Relaxed crystal structures

SrCdSnO4 (P2/m), relaxed in HSE06:
{"group": "P2/m", "cell": {"a": 5.782, "b": 3.263, "c": 10.177, "beta": 89.58}, "sites": [["Sr", "2m", 0.0585, 0, 0.6853], ["Cd", "2m", 0.4484, 0, 0.1771], ["Sn", "1b", 0, 0.5, 0], ["Sn", "1h", 0.5, 0.5, 0.5], ["O", "2m", 0.2106, 0, 0.9379], ["O", "2m", 0.2741, 0, 0.4633], ["O", "2n", 0.1674, 0.5, 0.1751], ["O", "2n", 0.3796, 0.5, 0.6905]]}

Sr2GaSbO6 (Fm-3m), relaxed in HSE06:
{"group": "Fm-3m", "cell": {"a": 7.868}, "sites": [["Sr", "8c", 0.25, 0.25, 0.25], ["Ga", "4a", 0, 0, 0], ["Sb", "4b", 0.5, 0.5, 0.5], ["O", "24e", 0.2506, 0, 0]]}

Sr2ZnTeO6 (Fm-3m), relaxed in HSE06:
{"group": "Fm-3m", "cell": {"a": 7.953}, "sites": [["Sr", "8c", 0.25, 0.25, 0.25], ["Zn", "4a", 0, 0, 0], ["Te", "4b", 0.5, 0.5, 0.5], ["O", "24e", 0.2604, 0, 0]]}

SrCdO2 (R-3m), relaxed in HSE06:
{"group": "R-3m", "cell": {"a": 3.511, "c": 16.653}, "sites": [["Sr", "3a", 0, 0, 0], ["Cd", "3b", 0, 0, 0.5], ["O", "6c", 0, 0, 0.2451]]}
